Relaxed structures from a DFT study of Mo(CO)5 adsorbed on Mo/N-terminated β-Mo2N(001)

They can include metastable forms and reference structures, such as a clean host or a free molecule. Learned potentials proposed many of the starting structures, and made any amorphous part.

A slab (C5Mo109N54O5), relaxed in rev-vdW-DF2 with the first 108 atoms held:
173
Lattice="12.7318 0 0 0 12.7318 0 0 0 27.5" pbc="T T F"
Mo 2.132 0 6
Mo 6.376 0 6
Mo 10.62 0 6
Mo 2.132 4.244 6
Mo 6.376 4.244 6
Mo 10.62 4.244 6
Mo 2.132 8.488 6
Mo 6.376 8.488 6
Mo 10.62 8.488 6
N 0.01 0 6.094
N 4.254 0 6.094
N 8.498 0 6.094
N 0.01 4.244 6.094
N 4.254 4.244 6.094
N 8.498 4.244 6.094
N 0.01 8.488 6.094
N 4.254 8.488 6.094
N 8.498 8.488 6.094
Mo 0.01 2.122 6.189
Mo 4.254 2.122 6.189
Mo 8.498 2.122 6.189
Mo 0.01 6.366 6.189
Mo 4.254 6.366 6.189
Mo 8.498 6.366 6.189
Mo 0.01 10.61 6.189
Mo 4.254 10.61 6.189
Mo 8.498 10.61 6.189
Mo 2.132 2.122 7.997
Mo 6.376 2.122 7.997
Mo 10.62 2.122 7.997
Mo 2.132 6.366 7.997
Mo 6.376 6.366 7.997
Mo 10.62 6.366 7.997
Mo 2.132 10.61 7.997
Mo 6.376 10.61 7.997
Mo 10.62 10.61 7.997
N 2.132 0 8.091
N 6.376 0 8.091
N 10.62 0 8.091
N 2.132 4.244 8.091
N 6.376 4.244 8.091
N 10.62 4.244 8.091
N 2.132 8.488 8.091
N 6.376 8.488 8.091
N 10.62 8.488 8.091
Mo 0.01 0 8.185
Mo 4.254 0 8.185
Mo 8.498 0 8.185
Mo 0.01 4.244 8.185
Mo 4.254 4.244 8.185
Mo 8.498 4.244 8.185
Mo 0.01 8.488 8.185
Mo 4.254 8.488 8.185
Mo 8.498 8.488 8.185
Mo 0.01 2.122 9.993
Mo 4.254 2.122 9.993
Mo 8.498 2.122 9.993
Mo 0.01 6.366 9.993
Mo 4.254 6.366 9.993
Mo 8.498 6.366 9.993
Mo 0.01 10.61 9.993
Mo 4.254 10.61 9.993
Mo 8.498 10.61 9.993
N 2.132 2.122 10.088
N 6.376 2.122 10.088
N 10.62 2.122 10.088
N 2.132 6.366 10.088
N 6.376 6.366 10.088
N 10.62 6.366 10.088
N 2.132 10.61 10.088
N 6.376 10.61 10.088
N 10.62 10.61 10.088
Mo 2.132 0 10.182
Mo 6.376 0 10.182
Mo 10.62 0 10.182
Mo 2.132 4.244 10.182
Mo 6.376 4.244 10.182
Mo 10.62 4.244 10.182
Mo 2.132 8.488 10.182
Mo 6.376 8.488 10.182
Mo 10.62 8.488 10.182
Mo 0.01 0 11.99
Mo 4.254 0 11.99
Mo 8.498 0 11.99
Mo 0.01 4.244 11.99
Mo 4.254 4.244 11.99
Mo 8.498 4.244 11.99
Mo 0.01 8.488 11.99
Mo 4.254 8.488 11.99
Mo 8.498 8.488 11.99
N 0.01 2.122 12.084
N 4.254 2.122 12.084
N 8.498 2.122 12.084
N 0.01 6.366 12.084
N 4.254 6.366 12.084
N 8.498 6.366 12.084
N 0.01 10.61 12.084
N 4.254 10.61 12.084
N 8.498 10.61 12.084
Mo 2.132 2.122 12.178
Mo 6.376 2.122 12.178
Mo 10.62 2.122 12.178
Mo 2.132 6.366 12.178
Mo 6.376 6.366 12.178
Mo 10.62 6.366 12.178
Mo 2.132 10.61 12.178
Mo 6.376 10.61 12.178
Mo 10.62 10.61 12.178
Mo 6.376 4.279 13.931
N 0.01 0.013 14.053
Mo 2.135 0.022 14.144
N 4.258 0.003 14.056
N 8.494 0.003 14.055
Mo 10.617 0.022 14.143
N 0.01 4.238 14.079
N 4.255 4.251 14.058
N 8.498 4.251 14.057
N 0.01 8.483 14.062
N 4.254 8.499 14.051
Mo 6.376 8.534 14.138
N 8.498 8.499 14.051
Mo 4.102 2.139 14.192
Mo 8.65 2.139 14.192
Mo 2.145 4.233 14.188
Mo 10.607 4.233 14.188
Mo 2.128 8.463 14.151
Mo 10.624 8.463 14.152
Mo 6.376 12.654 14.152
Mo 0.01 2.117 14.273
Mo 0.01 6.363 14.275
Mo 4.267 6.384 14.251
Mo 8.485 6.384 14.251
Mo 0.01 10.606 14.261
Mo 4.295 10.626 14.26
Mo 8.458 10.626 14.26
Mo 2.209 2.102 16.032
Mo 6.376 2.106 16.035
Mo 10.544 2.102 16.032
N 6.376 4.314 15.964
Mo 2.136 6.374 15.983
Mo 6.375 6.362 15.958
Mo 10.615 6.373 15.984
Mo 4.268 8.5 16.036
Mo 8.483 8.5 16.036
Mo 2.125 10.588 15.954
Mo 6.376 10.632 16.008
Mo 10.627 10.588 15.954
Mo 4.216 0.123 16.09
Mo 8.535 0.123 16.09
Mo 4.173 4.165 16.105
Mo 8.579 4.164 16.105
Mo 0.011 4.264 16.069
Mo 0.01 8.512 16.059
Mo 0.01 12.647 16.052
N 2.143 8.477 16.318
N 6.376 8.509 16.322
N 10.608 8.477 16.318
N 2.096 12.682 16.278
N 6.376 12.69 16.303
N 10.656 12.682 16.277
N 2.073 4.258 16.382
N 10.68 4.258 16.382
C 4.702 2.467 17.264
C 8.051 2.464 17.262
O 3.816 1.558 17.677
O 8.937 1.557 17.677
Mo 6.376 3.989 18.094
C 4.997 5.266 18.776
C 7.761 5.262 18.775
O 4.25 6.006 19.281
O 8.509 6.002 19.277
C 6.372 3.092 19.895
O 6.368 2.523 20.898

A slab (C5Mo109N54O5), relaxed in rev-vdW-DF2 with the first 108 atoms held:
173
Lattice="12.7318 0 0 0 12.7318 0 0 0 27.5" pbc="T T F"
Mo 2.132 0 6
Mo 6.376 0 6
Mo 10.62 0 6
Mo 2.132 4.244 6
Mo 6.376 4.244 6
Mo 10.62 4.244 6
Mo 2.132 8.488 6
Mo 6.376 8.488 6
Mo 10.62 8.488 6
N 0.01 0 6.094
N 4.254 0 6.094
N 8.498 0 6.094
N 0.01 4.244 6.094
N 4.254 4.244 6.094
N 8.498 4.244 6.094
N 0.01 8.488 6.094
N 4.254 8.488 6.094
N 8.498 8.488 6.094
Mo 0.01 2.122 6.189
Mo 4.254 2.122 6.189
Mo 8.498 2.122 6.189
Mo 0.01 6.366 6.189
Mo 4.254 6.366 6.189
Mo 8.498 6.366 6.189
Mo 0.01 10.61 6.189
Mo 4.254 10.61 6.189
Mo 8.498 10.61 6.189
Mo 2.132 2.122 7.997
Mo 6.376 2.122 7.997
Mo 10.62 2.122 7.997
Mo 2.132 6.366 7.997
Mo 6.376 6.366 7.997
Mo 10.62 6.366 7.997
Mo 2.132 10.61 7.997
Mo 6.376 10.61 7.997
Mo 10.62 10.61 7.997
N 2.132 0 8.091
N 6.376 0 8.091
N 10.62 0 8.091
N 2.132 4.244 8.091
N 6.376 4.244 8.091
N 10.62 4.244 8.091
N 2.132 8.488 8.091
N 6.376 8.488 8.091
N 10.62 8.488 8.091
Mo 0.01 0 8.185
Mo 4.254 0 8.185
Mo 8.498 0 8.185
Mo 0.01 4.244 8.185
Mo 4.254 4.244 8.185
Mo 8.498 4.244 8.185
Mo 0.01 8.488 8.185
Mo 4.254 8.488 8.185
Mo 8.498 8.488 8.185
Mo 0.01 2.122 9.993
Mo 4.254 2.122 9.993
Mo 8.498 2.122 9.993
Mo 0.01 6.366 9.993
Mo 4.254 6.366 9.993
Mo 8.498 6.366 9.993
Mo 0.01 10.61 9.993
Mo 4.254 10.61 9.993
Mo 8.498 10.61 9.993
N 2.132 2.122 10.088
N 6.376 2.122 10.088
N 10.62 2.122 10.088
N 2.132 6.366 10.088
N 6.376 6.366 10.088
N 10.62 6.366 10.088
N 2.132 10.61 10.088
N 6.376 10.61 10.088
N 10.62 10.61 10.088
Mo 2.132 0 10.182
Mo 6.376 0 10.182
Mo 10.62 0 10.182
Mo 2.132 4.244 10.182
Mo 6.376 4.244 10.182
Mo 10.62 4.244 10.182
Mo 2.132 8.488 10.182
Mo 6.376 8.488 10.182
Mo 10.62 8.488 10.182
Mo 0.01 0 11.99
Mo 4.254 0 11.99
Mo 8.498 0 11.99
Mo 0.01 4.244 11.99
Mo 4.254 4.244 11.99
Mo 8.498 4.244 11.99
Mo 0.01 8.488 11.99
Mo 4.254 8.488 11.99
Mo 8.498 8.488 11.99
N 0.01 2.122 12.084
N 4.254 2.122 12.084
N 8.498 2.122 12.084
N 0.01 6.366 12.084
N 4.254 6.366 12.084
N 8.498 6.366 12.084
N 0.01 10.61 12.084
N 4.254 10.61 12.084
N 8.498 10.61 12.084
Mo 2.132 2.122 12.178
Mo 6.376 2.122 12.178
Mo 10.62 2.122 12.178
Mo 2.132 6.366 12.178
Mo 6.376 6.366 12.178
Mo 10.62 6.366 12.178
Mo 2.132 10.61 12.178
Mo 6.376 10.61 12.178
Mo 10.62 10.61 12.178
Mo 10.62 8.453 13.93
N 0.01 4.233 14.051
N 4.254 4.248 14.062
N 8.498 4.233 14.051
Mo 10.62 4.197 14.138
N 0.009 8.48 14.058
N 4.254 8.493 14.079
N 8.498 8.48 14.058
N 0.006 12.729 14.056
Mo 2.13 12.709 14.143
N 4.254 12.718 14.052
Mo 6.378 12.709 14.143
N 8.502 12.729 14.056
Mo 10.62 0.078 14.154
Mo 2.136 4.269 14.151
Mo 6.372 4.269 14.151
Mo 2.119 8.498 14.188
Mo 6.389 8.498 14.188
Mo 0.162 10.593 14.192
Mo 8.346 10.593 14.192
Mo 4.254 2.126 14.261
Mo 8.539 2.106 14.26
Mo 12.701 2.106 14.26
Mo 8.509 6.348 14.251
Mo 12.73 6.348 14.251
Mo 4.254 6.368 14.275
Mo 4.254 10.615 14.273
Mo 2.14 2.143 15.954
Mo 6.368 2.143 15.954
Mo 10.62 2.1 16.009
Mo 8.512 4.233 16.036
Mo 12.727 4.233 16.036
Mo 2.128 6.358 15.984
Mo 6.38 6.358 15.984
Mo 10.62 6.37 15.957
N 10.62 8.418 15.963
Mo 2.055 10.63 16.032
Mo 6.453 10.63 16.032
Mo 10.62 10.625 16.036
Mo 4.254 0.085 16.052
Mo 4.254 4.219 16.059
Mo 4.254 8.469 16.068
Mo 0.091 8.567 16.105
Mo 8.417 8.567 16.105
Mo 0.046 12.609 16.09
Mo 8.462 12.609 16.09
N 2.167 0.049 16.277
N 6.34 0.05 16.277
N 10.62 0.042 16.305
N 10.62 4.223 16.322
N 2.121 4.255 16.318
N 6.387 4.255 16.318
N 2.192 8.474 16.382
N 6.316 8.474 16.382
C 8.945 10.266 17.263
C 12.294 10.264 17.264
O 0.448 11.173 17.677
O 8.059 11.174 17.678
Mo 10.619 8.739 18.093
C 9.231 7.47 18.771
C 11.998 7.458 18.769
O 0.012 6.712 19.268
O 8.479 6.732 19.272
C 10.625 9.632 19.896
O 10.629 10.201 20.9

A slab (C5Mo109N54O5), relaxed in rev-vdW-DF2 with the first 108 atoms held:
173
Lattice="12.7318 0 0 0 12.7318 0 0 0 27.5" pbc="T T F"
Mo 2.132 0 6
Mo 6.376 0 6
Mo 10.62 0 6
Mo 2.132 4.244 6
Mo 6.376 4.244 6
Mo 10.62 4.244 6
Mo 2.132 8.488 6
Mo 6.376 8.488 6
Mo 10.62 8.488 6
N 0.01 0 6.094
N 4.254 0 6.094
N 8.498 0 6.094
N 0.01 4.244 6.094
N 4.254 4.244 6.094
N 8.498 4.244 6.094
N 0.01 8.488 6.094
N 4.254 8.488 6.094
N 8.498 8.488 6.094
Mo 0.01 2.122 6.189
Mo 4.254 2.122 6.189
Mo 8.498 2.122 6.189
Mo 0.01 6.366 6.189
Mo 4.254 6.366 6.189
Mo 8.498 6.366 6.189
Mo 0.01 10.61 6.189
Mo 4.254 10.61 6.189
Mo 8.498 10.61 6.189
Mo 2.132 2.122 7.997
Mo 6.376 2.122 7.997
Mo 10.62 2.122 7.997
Mo 2.132 6.366 7.997
Mo 6.376 6.366 7.997
Mo 10.62 6.366 7.997
Mo 2.132 10.61 7.997
Mo 6.376 10.61 7.997
Mo 10.62 10.61 7.997
N 2.132 0 8.091
N 6.376 0 8.091
N 10.62 0 8.091
N 2.132 4.244 8.091
N 6.376 4.244 8.091
N 10.62 4.244 8.091
N 2.132 8.488 8.091
N 6.376 8.488 8.091
N 10.62 8.488 8.091
Mo 0.01 0 8.185
Mo 4.254 0 8.185
Mo 8.498 0 8.185
Mo 0.01 4.244 8.185
Mo 4.254 4.244 8.185
Mo 8.498 4.244 8.185
Mo 0.01 8.488 8.185
Mo 4.254 8.488 8.185
Mo 8.498 8.488 8.185
Mo 0.01 2.122 9.993
Mo 4.254 2.122 9.993
Mo 8.498 2.122 9.993
Mo 0.01 6.366 9.993
Mo 4.254 6.366 9.993
Mo 8.498 6.366 9.993
Mo 0.01 10.61 9.993
Mo 4.254 10.61 9.993
Mo 8.498 10.61 9.993
N 2.132 2.122 10.088
N 6.376 2.122 10.088
N 10.62 2.122 10.088
N 2.132 6.366 10.088
N 6.376 6.366 10.088
N 10.62 6.366 10.088
N 2.132 10.61 10.088
N 6.376 10.61 10.088
N 10.62 10.61 10.088
Mo 2.132 0 10.182
Mo 6.376 0 10.182
Mo 10.62 0 10.182
Mo 2.132 4.244 10.182
Mo 6.376 4.244 10.182
Mo 10.62 4.244 10.182
Mo 2.132 8.488 10.182
Mo 6.376 8.488 10.182
Mo 10.62 8.488 10.182
Mo 0.01 0 11.99
Mo 4.254 0 11.99
Mo 8.498 0 11.99
Mo 0.01 4.244 11.99
Mo 4.254 4.244 11.99
Mo 8.498 4.244 11.99
Mo 0.01 8.488 11.99
Mo 4.254 8.488 11.99
Mo 8.498 8.488 11.99
N 0.01 2.122 12.084
N 4.254 2.122 12.084
N 8.498 2.122 12.084
N 0.01 6.366 12.084
N 4.254 6.366 12.084
N 8.498 6.366 12.084
N 0.01 10.61 12.084
N 4.254 10.61 12.084
N 8.498 10.61 12.084
Mo 2.132 2.122 12.178
Mo 6.376 2.122 12.178
Mo 10.62 2.122 12.178
Mo 2.132 6.366 12.178
Mo 6.376 6.366 12.178
Mo 10.62 6.366 12.178
Mo 2.132 10.61 12.178
Mo 6.376 10.61 12.178
Mo 10.62 10.61 12.178
Mo 6.397 4.244 13.924
N 8.513 4.244 14.045
N 4.257 8.508 14.048
N 4.257 12.712 14.048
N 0.006 0.008 14.054
Mo 2.131 0.024 14.126
N 8.494 0.004 14.06
N 0.023 4.244 14.079
N 4.272 4.244 14.077
N 0.006 8.48 14.054
Mo 2.131 8.464 14.126
N 8.494 8.483 14.06
Mo 10.626 0.028 14.157
Mo 4.222 2.116 14.196
Mo 8.615 2.131 14.237
Mo 2.15 4.244 14.195
Mo 10.613 4.244 14.177
Mo 4.222 6.372 14.196
Mo 8.615 6.357 14.237
Mo 10.626 8.46 14.157
Mo 6.36 8.553 14.158
Mo 6.36 12.667 14.158
Mo 12.715 2.122 14.268
Mo 12.715 6.366 14.268
Mo 0.03 10.61 14.262
Mo 4.281 10.61 14.257
Mo 8.443 10.61 14.274
Mo 2.097 10.61 15.95
Mo 2.227 2.078 16.026
Mo 6.336 2.143 15.993
Mo 10.64 2.122 15.992
N 6.457 4.244 15.958
Mo 6.336 6.345 15.993
Mo 2.227 6.41 16.026
Mo 10.64 6.366 15.992
Mo 6.397 10.61 16.012
Mo 10.616 10.61 15.956
Mo 8.496 0.012 16.051
Mo 4.264 0.132 16.078
Mo 0.021 4.244 16.066
Mo 4.105 4.244 16.115
Mo 8.571 4.244 16.075
Mo 4.264 8.356 16.078
Mo 8.496 8.476 16.051
Mo 12.72 8.539 16.054
Mo 12.72 12.68 16.054
N 10.606 0.003 16.33
N 2.105 8.529 16.252
N 6.394 8.516 16.322
N 10.606 8.485 16.33
N 2.105 12.691 16.252
N 6.394 12.704 16.321
N 2.045 4.244 16.396
N 10.67 4.244 16.385
C 4.66 2.535 17.252
C 4.661 5.953 17.252
O 3.798 1.595 17.65
O 3.798 6.893 17.65
Mo 6.142 4.243 18.073
C 7.356 2.821 18.784
C 7.359 5.664 18.784
O 8.039 2.024 19.291
O 8.044 6.459 19.29
C 5.182 4.245 19.843
O 4.573 4.246 20.824

A slab (C5Mo109N54O5), relaxed in rev-vdW-DF2 with the first 108 atoms held:
173
Lattice="12.7318 0 0 0 12.7318 0 0 0 27.5" pbc="T T F"
Mo 2.132 0 6
Mo 6.376 0 6
Mo 10.62 0 6
Mo 2.132 4.244 6
Mo 6.376 4.244 6
Mo 10.62 4.244 6
Mo 2.132 8.488 6
Mo 6.376 8.488 6
Mo 10.62 8.488 6
N 0.01 0 6.094
N 4.254 0 6.094
N 8.498 0 6.094
N 0.01 4.244 6.094
N 4.254 4.244 6.094
N 8.498 4.244 6.094
N 0.01 8.488 6.094
N 4.254 8.488 6.094
N 8.498 8.488 6.094
Mo 0.01 2.122 6.189
Mo 4.254 2.122 6.189
Mo 8.498 2.122 6.189
Mo 0.01 6.366 6.189
Mo 4.254 6.366 6.189
Mo 8.498 6.366 6.189
Mo 0.01 10.61 6.189
Mo 4.254 10.61 6.189
Mo 8.498 10.61 6.189
Mo 2.132 2.122 7.997
Mo 6.376 2.122 7.997
Mo 10.62 2.122 7.997
Mo 2.132 6.366 7.997
Mo 6.376 6.366 7.997
Mo 10.62 6.366 7.997
Mo 2.132 10.61 7.997
Mo 6.376 10.61 7.997
Mo 10.62 10.61 7.997
N 2.132 0 8.091
N 6.376 0 8.091
N 10.62 0 8.091
N 2.132 4.244 8.091
N 6.376 4.244 8.091
N 10.62 4.244 8.091
N 2.132 8.488 8.091
N 6.376 8.488 8.091
N 10.62 8.488 8.091
Mo 0.01 0 8.185
Mo 4.254 0 8.185
Mo 8.498 0 8.185
Mo 0.01 4.244 8.185
Mo 4.254 4.244 8.185
Mo 8.498 4.244 8.185
Mo 0.01 8.488 8.185
Mo 4.254 8.488 8.185
Mo 8.498 8.488 8.185
Mo 0.01 2.122 9.993
Mo 4.254 2.122 9.993
Mo 8.498 2.122 9.993
Mo 0.01 6.366 9.993
Mo 4.254 6.366 9.993
Mo 8.498 6.366 9.993
Mo 0.01 10.61 9.993
Mo 4.254 10.61 9.993
Mo 8.498 10.61 9.993
N 2.132 2.122 10.088
N 6.376 2.122 10.088
N 10.62 2.122 10.088
N 2.132 6.366 10.088
N 6.376 6.366 10.088
N 10.62 6.366 10.088
N 2.132 10.61 10.088
N 6.376 10.61 10.088
N 10.62 10.61 10.088
Mo 2.132 0 10.182
Mo 6.376 0 10.182
Mo 10.62 0 10.182
Mo 2.132 4.244 10.182
Mo 6.376 4.244 10.182
Mo 10.62 4.244 10.182
Mo 2.132 8.488 10.182
Mo 6.376 8.488 10.182
Mo 10.62 8.488 10.182
Mo 0.01 0 11.99
Mo 4.254 0 11.99
Mo 8.498 0 11.99
Mo 0.01 4.244 11.99
Mo 4.254 4.244 11.99
Mo 8.498 4.244 11.99
Mo 0.01 8.488 11.99
Mo 4.254 8.488 11.99
Mo 8.498 8.488 11.99
N 0.01 2.122 12.084
N 4.254 2.122 12.084
N 8.498 2.122 12.084
N 0.01 6.366 12.084
N 4.254 6.366 12.084
N 8.498 6.366 12.084
N 0.01 10.61 12.084
N 4.254 10.61 12.084
N 8.498 10.61 12.084
Mo 2.132 2.122 12.178
Mo 6.376 2.122 12.178
Mo 10.62 2.122 12.178
Mo 2.132 6.366 12.178
Mo 6.376 6.366 12.178
Mo 10.62 6.366 12.178
Mo 2.132 10.61 12.178
Mo 6.376 10.61 12.178
Mo 10.62 10.61 12.178
Mo 6.376 12.697 13.93
N 0.01 0.005 14.079
N 0.01 4.231 14.052
Mo 2.134 4.221 14.143
N 4.258 4.241 14.056
N 8.494 4.241 14.056
Mo 10.618 4.221 14.144
Mo 6.376 8.441 14.138
N 0.01 8.492 14.062
N 4.254 8.477 14.051
N 8.498 8.477 14.051
N 4.254 12.724 14.058
N 8.497 12.724 14.058
Mo 2.145 0.011 14.188
Mo 10.607 0.011 14.188
Mo 4.102 2.105 14.192
Mo 8.65 2.105 14.192
Mo 6.376 4.322 14.154
Mo 2.128 8.513 14.151
Mo 10.624 8.513 14.151
Mo 0.01 2.127 14.273
Mo 0.01 6.37 14.261
Mo 4.295 6.35 14.26
Mo 8.457 6.35 14.26
Mo 0.01 10.612 14.275
Mo 4.266 10.592 14.251
Mo 8.486 10.592 14.251
Mo 2.209 2.143 16.032
Mo 6.375 2.136 16.036
Mo 10.543 2.142 16.032
Mo 6.376 6.344 16.009
Mo 2.124 6.387 15.954
Mo 10.627 6.387 15.954
Mo 4.269 8.477 16.036
Mo 8.483 8.477 16.036
Mo 2.136 10.602 15.984
Mo 6.376 10.614 15.958
Mo 10.616 10.602 15.983
N 6.375 12.662 15.963
Mo 4.173 0.08 16.105
Mo 8.579 0.078 16.105
Mo 4.218 4.121 16.09
Mo 8.534 4.121 16.09
Mo 0.01 4.329 16.052
Mo 0.01 8.463 16.059
Mo 0.01 12.713 16.069
N 2.097 4.294 16.277
N 6.376 4.286 16.305
N 10.655 4.293 16.278
N 2.143 8.499 16.318
N 6.376 8.467 16.322
N 10.609 8.498 16.318
N 2.072 12.718 16.382
N 10.68 12.718 16.382
C 4.701 1.779 17.263
C 8.05 1.775 17.264
O 3.815 2.687 17.678
O 8.935 2.685 17.677
Mo 6.375 0.25 18.093
C 4.974 11.728 18.775
C 7.742 11.687 18.763
O 8.482 10.933 19.261
O 4.215 10.999 19.278
C 6.396 1.14 19.898
O 6.412 1.704 20.904
